Relaxed structures: amorphous Y61Zr39 oxide

A learned potential made each cell by melting and quenching, and DFT then relaxed it at 0 K.

A cell of the glass, with its volume free (O61Y22Zr14), relaxed in r2SCAN+rVV10:
97
Lattice="10.9741 0 0 0 10.9741 0 0 0 10.9741" pbc="T T T"
Y 6.069 3.145 0.202
Y 0.763 10.545 0.153
O 8.841 6.181 0.376
O 10.961 8.114 0.481
Y 2.798 2.743 0.594
O 2.798 6.418 0.582
Y 0.682 5.861 0.702
O 9.842 0.499 0.838
Y 4.658 0.05 0.861
O 6.756 0.879 0.976
O 8.145 3.641 1.054
O 8.099 8.924 1.234
O 2.676 9.672 1.24
O 4.406 4.179 1.358
Zr 9.81 2.368 1.507
O 0.876 2.16 1.73
O 4.53 7.902 1.714
O 3.395 1.348 2.143
Zr 9.755 8.269 2.227
Zr 3.973 5.824 2.373
O 1.986 4.772 2.62
O 10.624 6.421 2.592
Y 8.577 5.296 2.706
Y 6.549 8.151 2.692
O 6.108 5.843 2.832
O 5.16 10.479 2.874
Zr 7.023 0.858 3.027
O 5.733 2.453 3.07
O 10.283 3.757 3.127
Zr 3.387 9.102 3.145
O 8.863 1.475 3.2
O 10.763 9.537 3.282
Zr 1.244 3.089 3.503
O 2.653 7.364 3.648
O 8.395 7.376 3.565
O 7.619 10.059 3.821
Zr 4.206 1.141 3.944
Y 5.994 4.153 4.41
Y 0.898 6.177 4.381
O 5.04 8.474 4.406
O 4.029 5.213 4.587
O 2.901 10.6 4.559
Y 9.621 10.82 4.591
O 0.247 1.562 4.725
O 2.835 2.383 4.686
O 8.058 4.348 4.674
O 5.963 0.912 5.07
O 1.069 4.191 5.358
Y 9.771 3.379 5.646
O 10.08 5.954 5.745
Y 6.349 9.806 5.667
Y 3.993 7.166 5.866
Zr 1.633 0.801 5.984
O 8.721 1.438 6.211
O 1.746 7.075 6.319
O 8.559 9.539 6.27
Y 3.288 3.806 6.382
Y 8.601 7.329 6.501
O 0.662 10.065 6.491
O 5.694 3.595 6.588
O 6.272 7.483 6.733
O 3.124 1.578 7.123
O 3.568 8.989 7.272
Y 6.901 1.743 7.406
O 4.018 5.635 7.457
O 0.384 1.463 7.55
Y 0.311 5.746 7.585
Zr 1.625 8.627 7.701
O 5.75 10.759 7.682
Y 9.705 10.83 7.768
O 10.421 7.861 7.904
O 10.07 3.869 7.958
O 1.925 4.205 8.054
Y 6.108 5.175 8.135
O 8.208 6.113 8.484
Y 5.852 8.623 8.631
Y 3.704 0.269 8.746
O 8.167 0.832 8.91
Zr 0.661 2.859 9.026
O 2.001 7.132 9.141
O 7.257 3.575 9.24
Zr 3.191 5.409 9.412
O 7.834 8.746 9.383
O 2.143 9.691 9.484
O 4.788 4.293 9.69
O 10.634 5.87 9.69
O 4.677 7.066 9.654
O 10.183 9.874 9.7
Zr 9.558 7.746 9.829
Zr 8.911 4.62 9.915
O 1.708 1.378 10.063
O 4.731 9.69 10.18
O 4.485 1.648 10.394
O 1.765 4.251 10.474
O 10.284 3.189 10.574
Zr 3.284 8.218 10.669
Y 8.188 10.606 10.686

A cell of the glass, with its volume free (O61Y22Zr14), relaxed in r2SCAN+rVV10:
97
Lattice="10.94 0 0 0 10.94 0 0 0 10.94" pbc="T T T"
O 0.095 9.516 0.06
O 6.439 2.531 0.319
O 4.658 6.274 0.498
Zr 6.201 9.04 0.49
O 8.139 9.938 0.546
O 0.698 1.161 0.62
O 9.085 1.734 0.714
Y 2.584 4.892 0.681
Zr 0.335 7.612 0.721
O 6.968 5.039 0.854
O 5.802 0.045 0.951
O 7.419 7.474 1.24
O 3.364 0.976 1.474
O 0.506 3.832 1.506
O 9.748 6.241 1.603
Y 10 10.713 1.688
Y 7.919 3.256 1.935
O 1.399 6.361 2.024
O 2.108 9.031 1.974
O 5.324 8.496 2.225
Zr 5.597 6.273 2.388
O 10.474 8.56 2.401
O 3.195 3.872 2.537
Y 1.516 2.077 2.571
Y 3.963 10.087 2.642
Zr 8.612 7.745 2.946
Y 4.975 2.548 3.074
Zr 10.848 5.102 3.118
O 7.109 1.725 3.2
O 6.244 4.469 3.177
O 10.659 0.836 3.473
O 9.168 3.937 3.603
O 3.886 6.458 3.601
Zr 1.97 7.746 3.595
O 8.472 9.622 3.669
O 6.865 6.981 3.889
O 4.867 0.448 4.091
O 2.863 1.93 4.246
O 0.742 3.528 4.174
O 9.51 6.475 4.254
Y 6.924 0.009 4.584
O 1.112 6.06 4.566
Y 2.739 4.357 4.722
O 3.281 8.891 4.667
Y 7.681 5.078 4.96
Y 10.059 2.354 5.123
O 0.684 8.537 5.102
O 4.954 3.277 5.205
Y 10.136 10.168 5.188
Y 4.746 7.381 5.552
O 8.601 0.694 5.785
Zr 3.99 1.45 5.791
O 0.445 0.737 6.202
Zr 10.654 6.82 6.159
O 8.426 3.361 6.395
O 3.367 5.719 6.369
O 6.194 5.963 6.434
O 6.185 8.919 6.403
O 5.867 0.809 6.534
O 8.833 6.088 6.74
Y 1.998 9.22 6.845
O 9.489 8.667 6.942
O 3.28 0.037 7.028
O 2.977 2.944 6.976
O 0.189 4.923 7.022
Y 4.944 4.325 7.147
Y 7.576 1.597 7.54
O 0.998 7.394 7.6
Y 7.406 7.485 7.583
O 3.764 8.224 7.84
Y 1.487 1.524 7.956
Y 5.121 10.087 7.97
Y 9.249 4.417 8.118
Y 1.947 5.479 8.175
O 6.437 3.388 8.568
O 1.083 10.271 8.639
O 10.425 2.467 8.682
O 8.568 0.223 9.011
O 4.311 5.465 8.997
Y 10.039 9.478 8.979
O 7.429 5.832 9.186
O 5.952 0.677 9.34
O 6.148 8.361 9.441
O 3.044 1.048 9.572
Zr 3.996 7.447 9.761
O 1.424 4.024 9.869
O 9.872 7.403 10.048
Zr 5.836 4.438 10.216
O 2.071 6.945 10.306
O 9.328 4.317 10.465
Zr 10.805 2.889 10.65
Zr 7.552 0.767 10.706
O 4.041 9.283 10.686
Zr 4.548 1.48 10.763
O 4.149 3.463 10.849
Y 2.045 10.447 10.773
Zr 8.478 6.147 10.873

A cell of the glass, with its volume free (O61Y22Zr14), relaxed in r2SCAN+rVV10:
97
Lattice="11.0988 0 0 0 11.0988 0 0 0 11.0988" pbc="T T T"
O 3.063 2.95 0.149
O 7.319 9.638 0.058
O 5.051 0.73 0.282
O 1.035 5.01 0.331
O 7.66 7.002 0.365
O 8.125 1.555 0.595
Zr 6.001 8.142 0.722
O 10.35 9.159 0.847
Zr 4.931 2.749 0.897
Zr 6.856 0.115 1.189
O 1.988 8.841 1.191
O 0.36 2.03 1.292
Y 0.866 6.972 1.357
O 9.845 5.951 1.549
Zr 7.695 5.421 1.613
Y 3.524 10.329 1.631
Y 1.634 3.683 1.916
O 6.068 4.25 1.971
O 5.623 9.704 2.16
Y 9.657 1.709 2.387
O 6.125 6.897 2.459
O 8.381 10.895 2.532
O 3.719 3.491 2.57
O 8.757 3.763 2.575
O 5.972 1.625 2.663
O 2.191 6.018 2.834
Zr 9.838 9.328 2.792
Y 4.376 5.583 3.017
O 3.077 0.566 3.229
O 10.895 7.595 3.307
Zr 9.973 5.326 3.53
O 10.87 10.844 3.474
O 0.162 3.783 3.683
O 8.149 8.721 3.82
Y 7.024 3.309 3.901
O 7.935 5.674 3.945
Y 4.137 2.172 4.216
O 8.517 1.711 4.412
Y 7.16 10.921 4.43
Zr 6.786 7.449 4.471
O 2.518 9.069 4.527
Y 1.56 0.059 4.672
O 5.171 4.373 4.812
Y 1.366 7.208 4.837
O 4.711 6.987 4.874
O 2.191 2.262 5.264
O 5.989 1.703 5.428
O 10.644 5.86 5.352
O 5.897 9.325 5.402
O 2.283 5.347 5.727
Y 0.641 3.91 5.938
Zr 3.911 9.072 6.035
O 8.536 10.62 6.139
O 9.527 3.574 6.244
Zr 9.156 1.584 6.323
Zr 4.168 5.527 6.341
O 7.498 7.148 6.336
O 11.079 0.956 6.45
O 2.897 10.769 6.511
O 0.492 8.295 6.755
Y 9.036 5.621 7.042
O 3.177 7.431 7.033
O 3.986 3.644 7.214
Y 2.756 1.726 7.279
Y 5.986 2.644 7.415
Y 7.081 9.033 7.442
Y 10.524 10.076 7.421
O 7.893 1.583 7.91
O 0.067 5.488 8.04
O 4.862 9.303 7.969
O 7.369 4.342 8.101
O 5.049 5.839 8.212
Zr 1.221 7.129 8.295
O 4.603 1.319 8.362
O 8.921 9.275 8.464
O 1.762 2.918 8.685
O 8.774 6.373 9.103
Zr 4.265 7.587 9.2
O 2.364 8.89 9.185
O 2.687 6.205 9.332
O 6.485 7.78 9.252
O 0.084 10.909 9.405
Y 3.455 4.191 9.46
Y 4.085 10.746 9.529
Zr 6.792 5.724 9.555
Y 8.101 2.629 9.844
O 10.156 3.01 9.772
O 0.156 7.599 10.037
O 5.597 3.537 10.209
Y 10.323 5.089 10.231
Y 0.815 1.789 10.292
Y 8.967 8.314 10.308
Zr 1.062 9.56 10.604
O 4.453 9.003 10.836
O 2.35 0.053 10.882
O 8.043 4.558 10.9
O 5.062 6.405 10.879

A cell of the glass, with its volume free (O61Y22Zr14), relaxed in r2SCAN+rVV10:
97
Lattice="11.2382 0 0 0 11.2382 0 0 0 11.2382" pbc="T T T"
O 8.295 0.361 0.116
O 2.837 1.121 0.189
O 3.12 9.76 0.443
O 5.481 0.044 0.582
O 4.55 6.81 0.684
O 7.63 8.915 0.791
Y 1.083 11.011 0.811
O 8.873 3.394 0.891
O 3.937 3.966 0.92
O 7.005 5.925 0.983
Y 11.037 3.502 1.25
Zr 0.131 7.137 1.198
O 9.592 6.255 1.42
O 1.045 5.377 1.746
O 0.254 1.495 1.844
Y 6.247 1.896 1.911
O 0.295 9.022 1.971
Zr 4.067 10.832 2.006
Y 3.155 5.662 2.089
Y 6.228 7.855 2.062
Zr 8.294 4.804 2.281
Y 8.684 10.435 2.254
O 2.124 10.879 2.816
O 6.694 3.718 2.986
O 4.979 9.407 3.039
O 9.972 3.9 3.104
O 7.495 0.683 3.162
O 2.726 7.519 3.19
O 4.718 0.983 3.255
O 7.925 8.768 3.652
O 5.941 6.633 3.814
Zr 1.576 9.076 3.778
O 9.9 11.064 3.93
Y 0.559 1.09 4.058
O 3.853 5.013 4.057
O 8.363 5.643 4.264
O 0.198 8.04 4.738
Y 5.953 4.382 4.912
Y 4.163 7.316 4.93
Zr 9.771 4.184 5.1
O 0.308 5.221 5.059
Zr 7.513 7.389 5.072
Y 5.156 10.644 5.059
Y 8.446 1.245 5.158
O 2.125 2.215 5.212
O 3.221 9.265 5.221
O 10.412 2.316 5.298
Y 2.207 4.393 5.271
O 0.898 10.525 5.262
Y 10.06 9.626 5.577
O 7.851 3.427 5.785
O 5.911 8.627 5.972
O 6.538 0.711 6.1
O 9.048 7.713 6.319
O 2.829 6.255 6.374
O 4.633 3.067 6.497
O 6.44 6.052 6.514
Y 11.103 6.806 6.509
O 9.3 11.218 6.803
O 3.985 0.23 6.935
Y 2.19 10.045 6.977
Zr 2.789 1.996 7.093
O 9.902 4.967 7.07
Zr 5.792 1.706 7.646
O 1.915 3.869 7.588
O 0.171 8.998 7.562
O 1.385 0.737 7.802
Y 7.813 4.822 7.816
Y 6.086 7.85 8.166
Zr 2.772 5.698 8.281
Y 10.604 0.328 8.45
O 7.088 2.939 8.479
O 0.89 6.393 8.542
O 4.019 7.215 8.746
Y 10.996 4.173 8.867
O 3.884 1.968 9.001
O 6.207 0.338 9.145
O 2.529 9.398 9.135
O 10.088 2.229 9.226
O 7.82 8.702 9.283
O 6.606 6.039 9.456
Zr 0.623 8.514 9.489
O 3.929 4.665 9.644
O 9.144 4.965 9.684
Y 4.061 11.156 9.934
O 5.28 9.176 9.992
O 0.054 10.334 10.189
Y 8.191 2.399 10.337
Zr 7.098 10.188 10.465
Zr 3.023 3.013 10.649
O 1.15 3.635 10.58
Zr 3.615 8.105 10.6
Y 8.44 6.884 10.689
O 10.466 7.681 10.67
Zr 5.57 5.009 10.954
O 1.757 7.381 11.014
O 6.266 3.193 11.194

A cell of the glass, with its volume free (O61Y22Zr14), relaxed in r2SCAN+rVV10:
97
Lattice="10.9821 0 0 0 10.9821 0 0 0 10.9821" pbc="T T T"
O 10.686 1.187 0.29
O 7.085 6.405 0.272
O 7.769 0.953 0.389
Y 5.559 2.908 0.606
Zr 3.276 9.288 0.596
O 9.511 5.115 0.753
O 1.522 5.168 0.822
O 3.214 2.383 0.906
Y 9.675 2.899 1.051
O 7.374 9.422 1.133
O 4.717 7.937 1.223
O 4.864 10.599 1.294
O 7.474 3.638 1.607
O 4.516 5.077 1.583
Y 0.036 6.487 1.786
Y 9.178 10.604 1.821
O 1.994 7.924 1.854
O 2.25 10.435 2.001
Zr 2.335 3.816 2.162
Y 7.008 5.756 2.374
O 0.514 3.107 2.454
Zr 3.638 6.806 2.628
O 5.617 2.074 2.738
O 9.207 1.513 2.843
Y 6.046 9.209 2.781
Y 3.699 0.858 2.857
O 8.783 6.941 2.937
O 10.492 9.051 2.859
Zr 7.525 2.518 3.375
O 2.138 5.543 3.394
O 5.462 7.184 3.529
Zr 1.403 9.323 3.558
O 3.111 2.776 3.806
O 7.963 9.807 3.932
O 4.72 10.348 4.046
O 6.663 4.367 4.101
O 2.895 8.03 4.225
Y 10.929 2.07 4.388
O 9.162 3.582 4.389
O 1.339 0.095 4.544
Zr 9.268 8.216 4.462
Y 4.959 3.195 5.022
O 0.257 7.938 5.146
O 6.95 1.701 5.17
Y 1.906 6.255 5.482
Zr 8.08 4.734 5.617
Y 4.496 8.854 5.564
O 9.843 0.578 5.709
O 9.02 6.451 5.658
O 3.638 4.747 5.922
Zr 7.965 0.084 5.978
O 6.105 7.269 6.241
O 0.847 2.585 6.379
O 8.589 8.933 6.433
O 6.288 4.472 6.701
O 3.419 7.23 6.708
O 6.022 9.991 6.843
O 3.083 10.001 6.941
Y 0.927 0.27 6.955
O 4.745 2.348 7.045
O 0.756 5.19 6.999
O 8.726 3.755 7.221
Zr 4.883 5.88 7.195
Y 10.221 7.019 7.435
Y 2.721 3.378 7.513
Zr 7.025 8.372 7.683
O 7.808 0.922 7.801
Y 4.501 0.402 7.993
Zr 10.616 3.471 7.984
Y 6.783 2.833 8.189
O 2.559 1.303 8.323
O 10.566 9.88 8.298
O 10.87 1.523 8.542
O 1.095 7.663 8.457
Y 3.231 8.432 8.502
O 8.309 7.02 8.746
O 5.366 7.358 8.698
O 3.661 5.155 8.784
O 10.219 5.323 8.991
O 1.329 3.566 9.297
O 7.372 9.577 9.419
Y 9.219 0.558 9.508
Y 1.431 5.744 9.716
O 5.602 1.481 9.789
O 8.912 3.096 9.779
O 6.355 4.323 9.843
O 4.514 9.86 9.76
Zr 0.374 9.027 9.882
Zr 8.432 5.066 10.046
O 1.957 10.166 10.186
Y 1.608 1.555 10.293
O 2.935 7.451 10.412
Y 4.928 6.206 10.521
Y 8.384 8.093 10.748
Zr 6.239 10.691 10.742
O 10.664 7.353 10.85
O 9.769 9.79 10.874

A cell of the glass, with its volume free (O61Y22Zr14), relaxed in r2SCAN+rVV10:
97
Lattice="10.9065 0 0 0 10.9065 0 0 0 10.9065" pbc="T T T"
O 8.809 6.675 0.047
O 2.61 2.694 0.163
O 7.305 9.032 0.187
O 4.803 10.562 0.321
O 7.534 1.305 0.806
Y 2.194 4.967 0.805
Zr 5.3 8.504 0.838
O 0.014 4.645 0.963
Zr 1.652 1.145 1.207
Y 9.071 2.972 1.196
Y 1.542 8.449 1.2
O 10.656 1.423 1.444
Y 4.779 2.782 1.367
O 5.859 6.631 1.438
Zr 8.939 8.303 1.364
O 6.845 4.031 1.678
O 3.615 8.439 1.921
O 3.668 4.381 2.401
O 1.813 6.485 2.363
O 10.671 8.22 2.427
O 1.648 10.342 2.516
Zr 7.192 0.402 2.559
O 3.009 1.654 2.602
O 5.947 9.51 2.642
O 8.651 9.875 2.625
O 9.148 4.369 2.926
O 5.525 1.435 3.001
Y 10.649 5.95 2.998
O 8.28 7.04 2.973
Zr 7.174 5.322 3.147
Y 3.864 10.464 3.299
O 8.424 1.867 3.354
Y 3.785 6.603 3.367
Y 10.583 10.435 3.597
Y 2.646 3.197 4.163
O 0.557 4.204 4.237
Y 7.358 8.715 4.345
O 5.628 5.87 4.362
O 0.099 1.542 4.465
Zr 9.641 3.119 4.607
O 3.772 8.533 4.66
O 6.955 10.83 4.804
Y 6.622 2.211 4.927
O 7.669 4.255 4.892
O 2.852 5.31 5.08
O 9.241 9.549 5.216
O 4.529 2.863 5.274
O 10.229 6.309 5.265
O 3.122 0.362 5.374
O 0.958 9.774 5.644
O 8.666 2.038 6.129
Zr 0.993 5.194 6.108
O 7.239 7.592 6.226
Y 1.062 1.053 6.316
Y 4.711 4.917 6.266
Zr 2.731 8.98 6.262
O 1.821 3.124 6.438
Y 10.437 8.179 6.399
Y 8.253 5.665 6.633
O 1.56 7.249 6.587
O 10.003 4.11 6.689
Y 8.21 10.9 6.823
Zr 4.179 1.264 6.894
O 6.153 1.352 6.86
O 4.041 6.806 7.34
O 4.269 9.915 7.396
O 6.643 4.411 7.457
Y 5.686 8.141 7.749
O 10.396 0.932 7.831
O 4.265 3.199 7.798
O 9.65 9.372 8.017
O 2.429 0.925 8.217
Zr 9.476 2.726 8.189
O 1.289 5.257 8.18
O 9.558 6.741 8.157
O 1.99 9.029 8.463
O 7.17 9.621 8.45
Zr 6.161 2.833 8.589
O 7.858 1.552 8.796
Zr 2.511 6.827 8.79
Y 2.323 3.287 8.852
O 4.962 0.984 9.052
O 6.884 6.917 9.063
Y 0.3 10.296 9.206
O 0.123 3.157 9.343
Zr 8.526 8.165 9.271
Zr 3.595 10.354 9.456
O 8.529 4.034 9.752
O 3.286 5.262 9.821
Y 10.417 5.397 9.842
O 4.295 8.369 9.825
Y 6.757 0.106 10.1
O 5.618 3.535 10.328
O 1.266 6.913 10.464
Y 6.82 5.388 10.632
O 10.019 9.102 10.665
O 1.925 10.514 10.746
